Relaxed structures from a DFT study of interstitial H near the interface of Si4O5N2 on Si(001)

They can include metastable forms and reference structures, such as a clean host or a free molecule. Learned potentials proposed many of the starting structures, and made any amorphous part.

A periodic cell (H7N22O54Si154, net moment 1 μB), relaxed in r2SCAN:
237
Lattice="11.5491 0 0 0 11.5491 0 -0.5436 -0.5228 28.8671" pbc="T T T"
O 10.89 7.208 0.184
O 0.406 11.341 0.3
O 3.308 11.331 0.319
Si 9.296 3.805 0.46
Si 10.31 11.4 0.508
O 5.113 6.031 0.58
Si 4.563 7.551 0.646
Si 4.95 11.258 0.622
Si 2.187 3.57 0.668
Si 5.174 3.279 0.811
Si 9.461 7.379 1.039
Si 2.269 7.619 1.009
Si 1.854 11.361 1.12
Si 9.572 1.785 1.791
O 5.548 8.076 1.834
Si 5.453 5.241 2.017
Si 1.821 5.555 2.017
Si 9.565 9.544 1.966
Si 5.487 1.463 2.131
Si 1.845 1.836 2.238
Si 9.397 5.305 2.297
Si 5.54 9.669 2.281
Si 1.826 9.441 2.388
H 9.417 3.936 3.095
Si 7.586 1.751 3.251
Si 11.358 1.885 3.402
Si 11.47 5.621 3.434
Si 7.344 5.656 3.396
Si 7.623 9.67 3.381
Si 3.659 5.572 3.514
Si 11.347 9.482 3.521
Si 3.704 1.734 3.633
Si 3.7 9.579 3.742
Si 7.483 3.689 4.717
Si 7.495 7.64 4.698
Si 11.364 -0.071 4.781
Si 7.584 -0.042 4.805
Si 11.392 3.739 4.846
Si 11.372 7.537 4.823
Si 3.7 3.695 4.919
Si 3.707 7.527 4.877
Si 3.646 -0.09 5.054
Si 9.414 3.729 6.138
Si 9.409 7.547 6.129
Si 5.664 -0.108 6.219
Si 9.476 -0.086 6.185
Si 1.746 3.693 6.238
Si 5.646 3.686 6.216
Si 1.748 7.55 6.197
Si 5.646 7.57 6.188
Si 1.669 -0.1 6.253
Si 9.42 5.644 7.534
Si 1.713 9.492 7.54
Si 9.444 9.495 7.502
Si 1.726 1.793 7.614
Si 5.627 1.781 7.592
Si 9.454 1.819 7.555
Si 1.749 5.639 7.58
Si 5.649 5.639 7.553
Si 5.621 9.498 7.552
Si 3.682 1.764 8.922
Si 7.54 1.776 8.937
Si 3.7 5.647 8.918
Si 7.536 5.644 8.947
Si 11.354 5.645 8.922
Si 3.653 9.512 8.873
Si 7.542 9.504 8.908
Si 11.356 9.498 8.9
Si 11.361 1.795 8.952
Si 3.662 -0.154 10.287
Si -0.177 -0.147 10.307
Si 7.528 -0.144 10.316
Si -0.175 3.709 10.291
Si 3.687 3.689 10.26
Si 7.524 3.695 10.274
Si -0.174 7.599 10.27
Si 3.662 7.61 10.255
Si 7.534 7.596 10.278
Si 1.771 3.669 11.634
Si 5.6 3.696 11.628
Si 9.438 3.655 11.617
Si 9.464 7.617 11.628
Si 5.585 7.671 11.609
Si 1.762 -0.159 11.684
Si 5.569 -0.148 11.661
Si 9.457 -0.144 11.682
Si 1.747 7.572 11.653
Si 9.48 5.624 12.842
Si 5.538 5.706 12.847
Si 5.565 1.769 13.017
Si 1.755 5.598 12.961
Si 1.746 1.766 13.059
Si 9.443 1.771 13.056
Si 1.802 9.473 13.079
Si 5.617 9.534 13.11
Si 9.449 9.505 13.075
Si 7.516 5.782 14.044
Si -0.214 5.445 14.249
Si 3.694 5.681 14.308
Si -0.184 1.716 14.441
Si 7.48 1.732 14.383
Si 3.675 1.819 14.436
Si -0.153 9.427 14.401
Si 3.713 9.467 14.526
Si 7.556 9.632 14.517
Si 7.327 3.865 15.288
Si -0.127 7.369 15.528
Si 7.528 7.555 15.593
Si 3.611 3.814 15.748
Si -0.187 -0.23 15.812
Si 3.735 -0.094 15.818
Si -0.265 3.618 15.836
Si 3.733 7.48 15.872
Si 7.619 -0.009 16.06
Si 9.064 3.86 16.751
Si 5.622 4.45 16.803
Si 9.485 7.085 16.776
Si 5.777 6.803 16.95
Si 1.683 6.88 16.926
Si 1.746 0.181 17.025
H 1.729 1.68 17.041
Si 1.702 4.373 17.067
Si 5.578 -0.04 17.316
N 9.283 5.429 17.413
Si 9.677 -0.04 17.483
O 8.302 2.761 17.785
O 1.368 7.839 18.23
O 5.361 10.111 18.215
N 5.647 1.344 18.436
O 6.04 3.955 18.35
N 9.768 7.632 18.417
O 10.236 1.11 18.547
O 6.275 6.977 18.51
O 9.465 10.231 18.464
Si 6.899 2.6 18.613
O 1.979 3.711 18.554
Si 9.694 6.005 18.949
Si 1.841 -0.057 19.359
Si 9.379 8.932 19.424
O 11.125 5.438 19.463
N 3.556 -0.108 19.619
O 3.413 8.662 19.566
Si 4.425 9.935 19.557
Si 1.804 8.369 19.686
Si 4.535 1.317 19.799
Si 7.128 7.059 19.889
Si 10.865 1.314 20.048
N 1.041 1.484 19.955
Si 1.917 3.036 20.033
N 7.793 8.66 20.02
N 1.18 9.985 20.043
O 7.398 2.316 20.117
N 8.476 5.92 20.125
N 3.478 2.521 20.577
O 1.349 7.098 20.681
O 7.555 -0.306 20.813
Si 0.437 5.698 20.821
O 10.366 9.017 20.763
O 5.408 9.7 20.82
O 10.613 -0.012 20.933
O 10.139 2.494 20.9
H 6.136 6.829 20.939
O 1.316 4.29 20.978
Si 7.012 9.74 21.077
Si 7.041 1.18 21.242
Si -0.101 10.178 21.179
N 5.361 1.151 21.352
Si 9.004 5.643 21.732
N 10.738 5.868 22.032
H 2.888 0.517 22.089
Si 3.87 1.604 22.079
O 8.614 4.152 22.224
Si 9.243 2.669 22.266
O 7.988 1.648 22.465
O 8.094 6.692 22.565
O 7.317 9.27 22.612
O 0.561 10.315 22.663
Si 7.229 7.816 23.328
O 5.64 7.429 23.372
O 10.166 2.449 23.564
O 3.936 2.035 23.652
H 1.221 4.697 23.742
Si 10.947 6.153 23.723
O 10.788 7.732 24.098
Si 1.014 10.855 24.149
H 7.064 4.374 24.333
N 0.855 5.458 24.299
O 3.226 8.093 24.342
O 2.519 -0.096 24.37
O 9.636 5.519 24.463
O 0.047 0.521 24.565
Si 4.707 7.516 24.692
Si 3.577 1.02 24.916
Si 10.514 1.653 24.922
N 7.833 7.742 24.932
N 0.873 9.469 25.14
N 7.094 4.947 25.165
Si 8.374 6.075 25.321
O 4.92 0.261 25.414
O 4.588 6.031 25.374
Si 10.902 8.74 25.369
O 9.791 9.906 25.446
O 9.244 0.926 25.623
Si 2.195 8.492 25.551
N 5.382 8.623 25.825
O -0.425 2.752 25.926
Si 1.339 5.54 25.954
N 7.283 10.548 26.036
O 3.019 1.924 26.138
Si 7.064 8.823 26.054
Si 5.716 5.137 26.16
O 1.806 7.064 26.218
Si 8.911 11.016 26.253
O 2.454 4.446 26.375
Si 5.936 -0.084 26.65
O 2.955 9.373 26.662
N 5.072 3.663 26.772
O 10.869 7.902 26.753
N 8.856 6.14 26.949
Si 3.383 3.272 27.002
N -0.006 5.24 26.996
Si 4.455 9.108 27.172
O 6.492 1.301 27.289
Si -0.39 3.59 27.301
O 6.277 6.018 27.416
Si 10.445 6.484 27.434
O 7.449 8.357 27.574
O 9.231 10.999 27.844
Si 6.048 2.748 27.908
N 5.1 10.545 27.879
Si 7.612 6.764 27.959
O 9.798 3.509 28.123
O 4.389 7.893 28.216
O 0.667 2.842 28.253
O 7.378 3.473 28.464
H 1.179 7.334 28.53
N 3.166 2.986 28.718

A periodic cell (H7N22O54Si154, charge +1), relaxed in r2SCAN:
237
Lattice="11.5491 0 0 0 11.5491 0 -0.5436 -0.5228 28.8671" pbc="T T T"
O 10.899 7.276 0.151
O 0.415 11.285 0.293
O 3.319 11.297 0.33
Si 9.239 4.177 0.371
Si 10.329 11.298 0.5
O 5.143 6.021 0.566
Si 4.578 7.539 0.627
Si 4.964 11.24 0.623
Si 2.173 3.566 0.665
Si 5.158 3.274 0.799
H 9.444 2.668 0.995
Si 9.455 7.444 0.98
Si 2.28 7.582 1.002
Si 1.864 11.314 1.123
O 5.564 8.056 1.82
Si 5.451 5.224 2.008
Si 1.816 5.525 2.026
Si 9.563 9.528 1.996
Si 5.474 1.452 2.119
Si 9.585 1.467 2.056
Si 1.851 1.801 2.219
Si 9.393 5.54 2.252
Si 5.545 9.644 2.281
Si 1.839 9.397 2.39
Si 7.528 1.679 3.326
Si 11.437 5.529 3.43
Si 7.369 5.566 3.4
Si 7.612 9.622 3.405
Si 11.427 1.812 3.492
Si 3.661 5.552 3.513
Si 11.364 9.418 3.53
Si 3.7 1.706 3.635
Si 3.709 9.543 3.747
Si 7.506 7.572 4.706
Si 7.501 3.634 4.755
Si 11.36 7.465 4.827
Si 11.379 11.387 4.833
Si 3.703 3.671 4.916
Si 11.383 3.689 4.888
Si 3.71 7.495 4.885
Si 7.572 11.431 4.861
Si 3.649 11.426 5.055
Si 9.41 7.504 6.146
Si 5.641 3.651 6.228
Si 9.416 3.68 6.183
Si 1.746 7.506 6.197
Si 5.648 7.527 6.194
Si 9.478 11.417 6.217
Si 1.759 3.668 6.252
Si 1.69 11.405 6.282
Si 5.647 11.396 6.251
Si 9.445 9.449 7.525
Si 5.628 1.747 7.607
Si 1.729 1.762 7.624
Si 9.457 1.772 7.588
Si 1.752 5.609 7.596
Si 5.653 5.604 7.567
Si 9.422 5.61 7.558
Si 1.716 9.443 7.553
Si 5.62 9.449 7.569
Si 3.683 1.736 8.934
Si 3.703 5.614 8.932
Si 11.359 5.614 8.939
Si 3.653 9.467 8.888
Si 7.54 9.468 8.925
Si 11.36 9.464 8.915
Si 7.538 1.742 8.957
Si 11.369 1.762 8.97
Si 7.535 5.611 8.964
Si -0.173 -0.179 10.321
Si 7.526 -0.178 10.331
Si -0.173 3.679 10.306
Si 3.687 3.66 10.274
Si 7.524 3.664 10.289
Si -0.172 7.569 10.286
Si 3.663 7.574 10.273
Si 7.533 7.564 10.295
Si 3.661 11.361 10.292
Si 1.773 3.644 11.646
Si 9.439 3.63 11.628
Si 5.6 3.67 11.641
Si 5.586 7.645 11.625
Si 9.465 7.593 11.641
Si 1.765 -0.186 11.695
Si 5.566 -0.175 11.671
Si 9.458 -0.169 11.692
Si 1.748 7.544 11.668
Si 9.48 5.6 12.851
Si 5.537 5.68 12.859
Si 5.563 1.744 13.026
Si 1.754 5.572 12.973
Si 1.746 1.742 13.067
Si 9.444 1.747 13.064
Si 1.804 9.45 13.089
Si 5.616 9.512 13.122
Si 9.449 9.482 13.085
Si 7.516 5.764 14.051
Si -0.215 5.425 14.257
Si 3.693 5.661 14.317
Si -0.184 1.698 14.448
Si 7.48 1.713 14.389
Si 3.674 1.802 14.444
Si -0.152 9.411 14.407
Si 3.712 9.451 14.536
Si 7.556 9.617 14.524
Si 7.325 3.848 15.292
Si -0.128 7.353 15.531
Si 7.525 7.54 15.596
Si -0.185 -0.245 15.817
Si 3.736 -0.109 15.825
Si -0.267 3.602 15.844
Si 3.608 3.797 15.755
Si 3.729 7.465 15.877
Si 7.62 -0.022 16.067
Si 9.063 3.848 16.756
Si 5.619 4.439 16.805
Si 9.483 7.075 16.777
Si 1.68 6.87 16.931
Si 1.746 0.174 17.029
H 1.73 1.673 17.035
Si 5.773 6.792 16.95
Si 1.697 4.365 17.07
Si 5.579 -0.047 17.322
N 9.279 5.42 17.414
Si 9.68 -0.044 17.483
O 8.299 2.751 17.788
O 1.366 7.837 18.23
O 5.358 10.105 18.219
N 5.649 1.339 18.44
O 6.037 3.952 18.352
N 9.767 7.626 18.415
O 10.238 1.112 18.541
O 6.267 6.973 18.51
O 9.473 10.228 18.464
Si 6.897 2.598 18.616
O 1.972 3.709 18.558
Si 9.689 5.999 18.949
Si 1.839 -0.056 19.363
Si 9.381 8.928 19.421
O 11.119 5.431 19.463
N 3.554 -0.108 19.624
O 3.409 8.661 19.571
Si 4.42 9.934 19.561
Si 1.8 8.369 19.687
Si 4.534 1.316 19.799
Si 7.123 7.062 19.886
Si 10.861 1.317 20.045
N 1.038 1.484 19.959
Si 1.913 3.036 20.036
N 7.791 8.663 20.011
N 1.175 9.985 20.044
O 7.394 2.329 20.124
N 8.469 5.922 20.124
N 3.478 2.526 20.574
O 1.345 7.098 20.68
O 7.553 -0.295 20.795
Si 0.434 5.699 20.816
O 10.363 9.016 20.765
O 5.407 9.703 20.822
O 10.6 -0.011 20.924
O 10.136 2.498 20.899
H 6.135 6.838 20.941
O 1.313 4.292 20.983
Si 7.013 9.751 21.061
Si 7.039 1.185 21.24
Si -0.108 10.184 21.173
N 5.359 1.154 21.355
Si 8.999 5.647 21.727
N 10.733 5.881 22.027
H 2.886 0.535 22.097
Si 3.871 1.619 22.075
O 8.611 4.16 22.23
Si 9.237 2.675 22.261
O 7.988 1.648 22.466
O 8.092 6.695 22.572
O 7.329 9.289 22.599
O 0.553 10.346 22.659
Si 7.23 7.838 23.308
O 5.639 7.458 23.36
O 3.941 2.062 23.648
O 10.156 2.466 23.567
H 1.267 4.789 23.706
Si 10.945 6.191 23.707
O 10.775 7.774 24.074
Si 1.017 10.89 24.136
H 7.059 4.407 24.326
N 0.858 5.509 24.289
O 3.223 8.136 24.329
O 2.523 -0.07 24.366
O 9.646 5.554 24.472
O 0.054 0.554 24.575
Si 4.702 7.555 24.671
Si 3.574 1.052 24.907
Si 10.519 1.684 24.922
N 7.831 7.779 24.917
N 0.874 9.505 25.129
N 7.091 4.979 25.16
Si 8.37 6.113 25.302
Si 10.901 8.783 25.341
O 4.914 0.306 25.434
O 4.576 6.069 25.359
Si 2.197 8.535 25.541
O 9.79 9.948 25.456
O 9.262 0.968 25.665
N 5.38 8.659 25.811
O -0.426 2.796 25.923
Si 1.345 5.591 25.937
Si 7.062 8.873 26.022
N 7.284 10.598 26.028
O 3.002 1.959 26.124
Si 5.706 5.183 26.142
O 1.819 7.108 26.219
Si 8.913 11.054 26.264
O 2.439 4.483 26.381
Si 5.939 -0.044 26.654
O 10.874 7.947 26.727
O 2.96 9.412 26.655
N 5.052 3.708 26.762
N 8.85 6.186 26.937
Si 3.365 3.301 26.987
N -0.003 5.293 26.978
Si 4.457 9.133 27.162
O 6.504 1.346 27.296
Si -0.376 3.649 27.277
O 6.268 6.076 27.394
Si 10.446 6.538 27.403
O 7.448 8.423 27.548
Si 6.016 2.788 27.884
Si 7.6 6.835 27.922
N 5.112 10.566 27.881
O 9.21 11.027 27.875
O 9.79 3.614 28.099
O 4.379 7.919 28.215
O 0.622 2.874 28.27
O 7.319 3.593 28.434
H 1.191 7.305 28.525
N 3.148 2.985 28.706

A periodic cell (H7N22O54Si154, net moment 1 μB), relaxed in r2SCAN:
237
Lattice="11.5491 0 0 0 11.5491 0 -0.5436 -0.5228 28.8671" pbc="T T T"
O 10.91 7.288 0.163
O 0.423 11.293 0.251
O 3.294 11.281 0.289
Si 10.333 11.382 0.468
Si 2.196 3.554 0.642
Si 9.306 3.819 0.561
O 5.182 6.011 0.613
Si 4.932 11.226 0.603
Si 4.592 7.518 0.661
Si 5.187 3.275 0.823
Si 9.463 7.425 1.003
Si 2.287 7.573 1.018
Si 1.851 11.32 1.099
Si 9.641 1.753 1.756
O 5.574 8.072 1.84
Si 9.552 9.57 1.946
Si 1.788 5.514 2.022
Si 5.43 1.419 2.107
Si 5.482 5.219 2.062
Si 1.844 1.807 2.208
H 7.446 3.255 2.183
Si 9.357 5.492 2.237
Si 5.534 9.666 2.277
Si 1.821 9.409 2.38
Si 7.571 1.939 3.042
Si 11.372 1.845 3.402
Si 11.393 5.554 3.421
Si 7.618 9.707 3.374
Si 3.643 5.556 3.507
Si 7.388 5.63 3.455
Si 11.335 9.45 3.507
Si 3.686 1.71 3.631
Si 3.692 9.563 3.738
Si 7.498 7.656 4.715
Si 7.571 -0.008 4.811
Si 7.5 3.686 4.81
Si 11.351 7.497 4.808
Si 11.363 11.444 4.779
Si 3.698 3.68 4.913
Si 11.379 3.697 4.851
Si 3.697 7.512 4.874
Si 3.632 11.441 5.056
Si 9.407 7.551 6.139
Si 5.654 -0.1 6.217
Si 9.468 -0.079 6.179
Si 1.744 3.682 6.234
Si 5.628 3.682 6.242
Si 9.432 3.709 6.188
Si 1.731 7.537 6.184
Si 5.638 7.573 6.187
Si 1.66 11.434 6.259
Si 9.422 5.649 7.548
Si 1.703 9.476 7.538
Si 9.439 9.499 7.506
Si 1.721 1.783 7.615
Si 5.618 1.774 7.609
Si 9.459 1.801 7.585
Si 1.742 5.631 7.575
Si 5.643 5.645 7.561
Si 5.613 9.497 7.552
Si 3.672 1.759 8.93
Si 7.535 1.767 8.949
Si 3.692 5.645 8.92
Si 11.357 5.644 8.931
Si 3.643 9.508 8.873
Si 7.535 9.503 8.909
Si 11.352 9.499 8.906
Si 11.368 1.786 8.969
Si 7.532 5.639 8.952
Si -0.174 -0.153 10.321
Si 3.654 -0.161 10.291
Si 7.522 -0.151 10.325
Si -0.176 3.707 10.299
Si 3.681 3.688 10.264
Si 7.52 3.691 10.28
Si -0.177 7.6 10.275
Si 3.658 7.608 10.257
Si 7.53 7.594 10.28
Si 1.77 3.67 11.641
Si 5.595 3.695 11.633
Si 9.436 3.654 11.622
Si 9.46 7.616 11.631
Si 5.581 7.671 11.611
Si 1.762 -0.163 11.696
Si 5.562 -0.152 11.666
Si 9.455 -0.147 11.688
Si 1.746 7.574 11.658
Si 9.478 5.623 12.846
Si 5.535 5.706 12.85
Si 5.561 1.767 13.02
Si 1.753 5.599 12.965
Si 1.745 1.766 13.064
Si 9.442 1.77 13.06
Si 1.803 9.471 13.087
Si 5.614 9.532 13.115
Si 9.447 9.502 13.079
Si 7.513 5.784 14.046
Si -0.216 5.447 14.252
Si 3.692 5.684 14.313
Si -0.185 1.717 14.446
Si 7.478 1.732 14.385
Si 3.672 1.821 14.442
Si -0.154 9.427 14.404
Si 3.712 9.467 14.534
Si 7.554 9.633 14.519
Si 7.326 3.867 15.289
Si -0.127 7.371 15.532
Si 7.527 7.557 15.595
Si -0.186 -0.23 15.814
Si 3.734 -0.093 15.823
Si -0.265 3.621 15.839
Si 3.61 3.817 15.751
Si 3.732 7.482 15.881
Si 7.62 -0.007 16.062
Si 9.066 3.865 16.751
Si 5.622 4.451 16.805
Si 9.485 7.091 16.778
Si 1.681 6.887 16.935
Si 1.745 0.178 17.033
H 1.728 1.676 17.048
Si 5.778 6.804 16.953
Si 1.701 4.378 17.071
Si 5.579 -0.038 17.317
N 9.286 5.435 17.412
Si 9.679 -0.036 17.481
O 8.303 2.766 17.783
O 1.363 7.853 18.234
O 5.362 10.113 18.215
N 5.65 1.347 18.436
O 6.041 3.957 18.352
N 9.772 7.638 18.419
O 10.242 1.123 18.534
O 6.28 6.977 18.511
O 9.469 10.238 18.467
Si 6.902 2.602 18.613
O 1.983 3.71 18.554
Si 9.701 6.009 18.948
Si 1.843 -0.054 19.369
Si 9.383 8.938 19.427
O 11.134 5.442 19.455
N 3.56 -0.103 19.62
O 3.411 8.668 19.565
Si 4.426 9.939 19.557
Si 1.802 8.377 19.694
Si 4.54 1.321 19.8
Si 7.135 7.058 19.89
Si 10.866 1.326 20.038
N 1.045 1.488 19.957
Si 1.924 3.038 20.034
N 7.796 8.662 20.018
O 7.406 2.317 20.115
N 8.483 5.919 20.122
N 1.183 9.992 20.065
N 3.485 2.525 20.577
O 1.354 7.101 20.682
O 7.557 -0.306 20.81
Si 0.443 5.7 20.817
O 10.367 9.028 20.769
O 5.409 9.702 20.819
O 10.597 -0.003 20.91
O 10.147 2.507 20.894
H 6.141 6.827 20.938
O 1.324 4.294 20.976
Si 7.013 9.741 21.075
Si 7.05 1.181 21.241
Si -0.11 10.198 21.188
N 5.369 1.157 21.351
Si 9.012 5.641 21.729
N 10.746 5.865 22.025
H 2.9 0.524 22.092
Si 3.881 1.612 22.081
O 8.62 4.153 22.226
Si 9.255 2.672 22.265
O 8.002 1.647 22.46
O 8.101 6.694 22.554
O 7.316 9.269 22.609
O 0.526 10.384 22.678
Si 7.23 7.812 23.319
O 5.643 7.419 23.361
O 10.184 2.447 23.559
O 3.951 2.047 23.652
H 1.247 4.707 23.73
Si 10.961 6.154 23.715
O 10.808 7.738 24.071
Si 1.003 10.897 24.169
H 7.081 4.373 24.329
N 0.862 5.451 24.298
O 3.229 8.084 24.325
O 2.514 -0.067 24.366
O 9.648 5.527 24.453
O 0.059 0.565 24.648
Si 4.707 7.499 24.68
Si 3.583 1.035 24.916
Si 10.479 1.674 24.945
N 7.837 7.741 24.919
N 0.88 9.485 25.123
N 7.113 4.944 25.161
Si 8.387 6.079 25.315
Si 10.908 8.753 25.339
O 4.913 0.257 25.414
O 4.602 6.013 25.363
O 9.788 9.913 25.405
Si 2.199 8.499 25.531
O 9.195 0.918 25.583
N 5.379 8.601 25.818
O 10.966 2.794 25.99
Si 1.352 5.546 25.952
Si 7.059 8.819 26.035
N 7.269 10.541 26.016
O 3.032 1.944 26.136
Si 5.736 5.133 26.159
O 1.809 7.075 26.201
Si 8.898 11.008 26.222
O 2.48 4.465 26.376
Si 5.927 -0.097 26.648
O 2.963 9.367 26.647
O 10.878 7.922 26.722
N 5.101 3.662 26.788
N 8.873 6.154 26.939
Si 3.405 3.287 27.005
N 0.013 5.264 27
Si 4.454 9.078 27.168
O 6.474 1.279 27.305
Si -0.398 3.631 27.353
O 6.295 6.023 27.41
Si 10.461 6.513 27.424
O 7.451 8.372 27.554
O 9.239 10.993 27.811
Si 6.084 2.741 27.925
Si 7.627 6.784 27.944
N 5.099 10.516 27.872
O 0.718 2.826 28.191
O 4.373 7.865 28.218
O 7.463 3.413 28.43
O 9.908 3.668 28.35
H 1.228 7.298 28.528
N 3.19 3.003 28.719

A periodic cell (H7N22O54Si154, net moment 1 μB), relaxed in r2SCAN:
237
Lattice="11.5491 0 0 0 11.5491 0 -0.5436 -0.5228 28.8671" pbc="T T T"
O 10.863 7.274 0.151
Si 9.092 4.013 0.262
O 0.433 11.288 0.298
O 3.337 11.3 0.353
Si 10.344 11.341 0.537
O 5.176 6.042 0.568
Si 4.582 7.55 0.638
Si 4.982 11.264 0.643
H 8.829 2.593 0.682
Si 2.204 3.56 0.67
Si 5.224 3.306 0.776
Si 9.419 7.404 0.999
Si 2.283 7.568 1.018
Si 1.874 11.316 1.137
O 5.565 8.071 1.83
Si 5.48 5.24 2.014
Si 1.817 5.508 2.037
Si 9.571 9.522 1.982
Si 9.687 1.447 2.14
Si 5.547 1.483 2.109
Si 1.879 1.797 2.239
Si 9.37 5.416 2.154
Si 5.565 9.656 2.299
Si 1.845 9.392 2.399
Si 7.612 1.656 3.331
Si 11.398 5.489 3.39
Si 7.409 5.553 3.395
Si 7.64 9.618 3.411
Si 3.675 5.543 3.51
Si 11.366 9.405 3.534
Si 3.755 1.704 3.62
Si -0.065 1.751 3.557
Si 3.721 9.539 3.752
Si 7.523 3.617 4.749
Si 7.528 7.56 4.701
Si 11.367 7.43 4.802
Si 3.73 3.661 4.915
Si 11.411 3.67 4.884
Si 3.727 7.485 4.885
Si 7.597 11.425 4.87
Si 11.44 11.351 4.878
Si 3.683 11.425 5.057
Si 9.43 7.491 6.143
Si 5.668 3.639 6.228
Si 9.441 3.668 6.179
Si 1.755 7.483 6.186
Si 5.67 7.512 6.191
Si 9.51 11.401 6.221
Si 1.782 3.658 6.251
Si 1.74 11.369 6.314
Si 5.677 11.377 6.259
Si 9.469 9.435 7.527
Si 1.753 1.748 7.626
Si 5.647 1.734 7.608
Si 9.477 1.76 7.587
Si 1.776 5.595 7.597
Si 5.671 5.591 7.567
Si 9.442 5.596 7.555
Si 1.754 9.407 7.568
Si 5.639 9.43 7.575
Si 3.703 1.726 8.939
Si 3.725 5.604 8.937
Si 11.378 5.603 8.938
Si 3.68 9.438 8.905
Si -0.164 9.45 8.915
Si 7.562 9.453 8.927
Si 7.557 1.731 8.957
Si -0.16 1.752 8.969
Si 7.556 5.601 8.964
Si 3.705 3.648 10.278
Si -0.155 3.669 10.305
Si 7.54 3.654 10.289
Si -0.153 7.557 10.288
Si 3.687 7.555 10.29
Si 7.551 7.551 10.299
Si 3.678 11.347 10.293
Si -0.154 11.359 10.319
Si 7.542 11.36 10.331
Si 1.788 3.636 11.648
Si 9.455 3.621 11.628
Si 5.617 3.661 11.645
Si 5.608 7.631 11.636
Si 9.483 7.583 11.644
Si 1.78 -0.195 11.697
Si 5.581 -0.185 11.673
Si 9.475 -0.178 11.691
Si 1.764 7.534 11.675
Si 9.496 5.59 12.853
Si 5.555 5.668 12.868
Si 5.576 1.734 13.028
Si 1.767 5.562 12.977
Si 1.758 1.734 13.068
Si 9.456 1.739 13.065
Si 1.815 9.443 13.093
Si 5.63 9.504 13.126
Si 9.463 9.476 13.087
Si 7.534 5.754 14.056
Si -0.203 5.418 14.262
Si 3.704 5.654 14.321
Si 7.492 1.706 14.392
Si 3.684 1.796 14.447
Si -0.141 9.406 14.413
Si -0.173 1.694 14.45
Si 3.723 9.447 14.539
Si 7.569 9.612 14.528
Si 7.336 3.839 15.297
Si -0.119 7.347 15.536
Si 7.537 7.534 15.596
Si -0.179 -0.247 15.821
Si 3.741 -0.112 15.83
Si -0.26 3.597 15.85
Si 3.614 3.791 15.76
Si 3.736 7.46 15.878
Si 7.626 -0.026 16.073
Si 9.069 3.843 16.764
Si 5.625 4.437 16.802
Si 9.49 7.069 16.781
Si 5.78 6.79 16.947
Si 1.689 6.867 16.937
Si 1.751 0.171 17.035
H 1.738 1.67 17.043
Si 1.704 4.361 17.077
Si 5.581 -0.046 17.327
N 9.281 5.415 17.422
Si 9.685 -0.043 17.488
O 8.301 2.75 17.8
O 1.375 7.834 18.235
O 5.356 10.107 18.225
N 5.648 1.341 18.447
O 6.038 3.955 18.353
N 9.769 7.623 18.419
O 6.268 6.976 18.507
O 9.485 10.225 18.465
O 10.237 1.112 18.55
Si 6.895 2.601 18.622
O 1.973 3.71 18.567
Si 9.684 5.999 18.958
Si 1.835 -0.055 19.37
Si 9.383 8.928 19.422
O 11.112 5.43 19.474
N 3.551 -0.106 19.629
O 3.409 8.663 19.584
Si 4.419 9.938 19.567
Si 1.799 8.369 19.695
Si 4.53 1.319 19.806
Si 7.118 7.071 19.887
N 1.033 1.485 19.968
Si 1.908 3.038 20.046
N 7.789 8.672 20.005
N 1.172 9.985 20.049
Si 10.856 1.317 20.057
O 7.385 2.344 20.133
N 8.46 5.93 20.129
N 3.472 2.526 20.581
O 1.339 7.099 20.687
O 7.551 -0.281 20.782
Si 0.423 5.702 20.83
O 10.362 9.014 20.767
O 5.41 9.712 20.825
O 10.597 -0.014 20.931
O 10.131 2.497 20.913
H 6.121 6.853 20.935
O 1.303 4.293 20.991
Si 7.018 9.764 21.058
Si 7.035 1.195 21.245
Si -0.111 10.181 21.182
N 5.355 1.158 21.361
Si 8.982 5.663 21.738
N 10.717 5.895 22.033
H 2.889 0.524 22.097
Si 3.865 1.616 22.084
O 8.598 4.17 22.227
Si 9.229 2.686 22.274
O 7.982 1.655 22.471
O 8.065 6.718 22.561
O 7.343 9.315 22.593
O 0.55 10.339 22.664
O 5.619 7.524 23.35
Si 7.218 7.868 23.313
O 10.14 2.488 23.583
O 3.923 2.065 23.651
Si 10.92 6.213 23.717
H 1.178 4.746 23.751
O 10.758 7.797 24.075
Si 0.996 10.894 24.146
H 7.028 4.438 24.293
N 0.829 5.524 24.297
O 3.196 8.188 24.329
O 2.501 -0.062 24.367
O 9.608 5.578 24.457
O 0.028 0.562 24.554
Si 4.677 7.604 24.664
Si 3.552 1.057 24.916
Si 10.507 1.696 24.938
N 7.814 7.807 24.918
N 7.042 5.025 25.115
N 0.848 9.52 25.148
O 4.527 6.106 25.31
Si 8.335 6.132 25.302
O 4.892 0.306 25.431
Si 10.876 8.792 25.36
O 9.772 9.961 25.48
Si 2.174 8.551 25.557
O 9.252 0.979 25.675
N 5.362 8.688 25.817
O -0.42 2.798 25.931
Si 1.305 5.599 25.953
Si 7.047 8.894 26.037
N 7.274 10.62 26.045
O 2.971 1.965 26.124
Si 5.657 5.224 26.101
O 1.794 7.116 26.215
Si 8.904 11.071 26.299
O 2.401 4.491 26.382
Si 5.927 -0.016 26.657
N 4.998 3.745 26.701
O 10.85 7.933 26.726
O 2.94 9.425 26.67
N 8.814 6.187 26.93
Si 3.337 3.314 26.983
N -0.04 5.286 26.99
O 6.477 1.398 27.249
Si 4.442 9.161 27.176
Si -0.389 3.632 27.308
O 6.21 6.16 27.322
Si 10.407 6.528 27.411
O 7.447 8.435 27.554
Si 6.026 2.874 27.8
O 9.216 -0.494 27.9
Si 7.563 6.835 27.924
N 5.104 10.594 27.886
O 7.311 3.809 28.117
O 0.684 2.889 28.247
O 9.811 3.522 28.152
O 4.364 7.955 28.236
H 1.183 7.285 28.544
N 3.184 2.991 28.709
